Relaxed crystal structures

CsAlF4 (I41/amd), relaxed in PBE:
{"group": "I4_1/amd", "origin": 2, "cell": {"a": 8.544, "c": 7.89}, "sites": [["Cs", "4a", 0, 0.75, 0.125], ["Al", "4b", 0, 0.25, 0.375], ["F", "16h", 0, 0.0906, 0.2459]]}

CsAlF4 (I-42m), relaxed in PBE:
{"group": "I-42m", "cell": {"a": 6.124, "c": 7.885}, "sites": [["Cs", "2a", 0, 0, 0], ["Al", "2b", 0, 0, 0.5], ["F", "8i", 0.1591, 0.1591, 0.374]]}

CsAlF4 (C2/c), relaxed in PBE:
{"group": "C2/c", "cell": {"a": 5.64, "b": 15.212, "c": 6.376, "beta": 93.32}, "sites": [["Al", "4e", 0, 0.1006, 0.25], ["Cs", "4e", 0, 0.3692, 0.25], ["F", "8f", 0.2298, 0.0385, 0.3493], ["F", "8f", 0.9168, 0.1675, 0.4466]]}

Cs2AlF5 (P4/mmm), relaxed in PBE:
{"group": "P4/mmm", "cell": {"a": 6.689, "c": 3.915}, "sites": [["Al", "1a", 0, 0, 0], ["Cs", "2e", 0, 0.5, 0.5], ["F", "1b", 0, 0, 0.5], ["F", "4j", 0.1915, 0.1915, 0]]}

CsAl2F7 (R-3m), relaxed in PBE:
{"group": "R-3m", "cell": {"a": 7.304, "c": 22.721}, "sites": [["Cs", "3a", 0, 0, 0], ["Al", "6c", 0, 0, 0.4213], ["F", "3b", 0, 0, 0.5], ["F", "18h", 0.1281, 0.8719, 0.5975]]}
